Relaxed structures: BiI3 on Sb2Te3

In the stack, the two sheets are strained by up to about 3% to share a cell.

The stack (Bi8I24Sb26Te39), relaxed in r2SCAN+rVV10:
97
Lattice="15.2544 0 0 -7.6272 13.2107 0 0 0 28.72" pbc="T T F"
Te 11.147 1.013 6.978
Te 7.038 2.032 6.978
Te 2.932 3.05 6.978
Te -1.172 4.064 6.978
Te 9.977 5.081 6.978
Te 5.868 6.101 6.978
Te 1.761 7.114 6.978
Te -2.346 8.13 6.979
Te 8.803 9.147 6.979
Te 4.694 10.161 6.979
Te 0.585 11.177 6.978
Te -3.522 12.195 6.979
Te -7.628 13.209 6.979
Sb 8.801 0.342 8.694
Sb 4.696 1.356 8.692
Sb 0.588 2.372 8.691
Sb 11.732 3.388 8.693
Sb 7.627 4.402 8.694
Sb 3.521 5.419 8.69
Sb -0.588 6.433 8.687
Sb 10.559 7.449 8.691
Sb 6.454 8.466 8.688
Sb 2.348 9.486 8.686
Sb -1.76 10.502 8.687
Sb -5.868 11.517 8.689
Sb 5.279 12.537 8.69
Te 2.344 0.681 10.693
Te 13.492 1.687 10.69
Te 9.386 2.708 10.685
Te 5.283 3.73 10.687
Te 1.176 4.74 10.687
Te -2.932 5.752 10.686
Te 8.22 6.775 10.689
Te 4.112 7.794 10.69
Te -0.002 8.808 10.691
Te -4.109 9.825 10.693
Te 7.044 10.84 10.697
Te 2.931 11.857 10.69
Te -1.18 12.876 10.688
Sb 11.15 1.015 12.699
Sb 7.038 2.034 12.702
Sb 2.934 3.044 12.693
Sb -1.176 4.059 12.684
Sb 9.972 5.079 12.7
Sb 5.871 6.101 12.694
Sb 1.764 7.115 12.666
Sb -2.352 8.128 12.673
Sb 8.8 9.149 12.698
Sb 4.7 10.165 12.687
Sb 0.583 11.182 12.676
Sb -3.524 12.196 12.692
Sb -7.626 13.208 12.699
Te 8.789 0.34 14.415
Te 4.699 1.357 14.416
Te 0.603 2.373 14.411
Te 11.743 3.382 14.412
Te 7.631 4.406 14.419
Te 3.533 5.435 14.396
Te -0.581 6.426 14.37
Te 10.561 7.436 14.411
Te 6.447 8.477 14.412
Te 2.333 9.493 14.374
Te -1.774 10.488 14.385
Te -5.87 11.514 14.422
Te 5.277 12.541 14.417
I 2.901 0.168 18.096
I 10.538 0.169 18.098
I -1.001 2.419 18.099
I 6.637 2.417 18.093
I 2.814 4.517 18.113
I 10.442 4.534 18.1
I 6.723 6.766 18.098
I -4.797 9.034 18.099
I 6.644 11.127 18.091
I -0.964 11.152 18.144
I -0.924 6.789 18.158
I 2.843 9.002 18.156
Bi 4.127 2.367 19.91
Bi 11.752 2.374 19.909
Bi 0.312 4.567 19.924
Bi 7.938 4.572 19.908
Bi 0.31 8.98 19.932
Bi 7.935 8.979 19.906
Bi -3.508 11.181 19.911
Bi 4.127 11.184 19.914
I 5.343 0.171 21.71
I 12.972 0.175 21.708
I 1.607 2.413 21.71
I 9.233 2.415 21.709
I -2.212 4.527 21.712
I 5.416 4.527 21.707
I 1.531 6.768 21.715
I 9.155 6.775 21.706
I -2.211 9.025 21.713
I 5.426 9.022 21.708
I -6.021 11.133 21.707
I 1.617 11.142 21.716
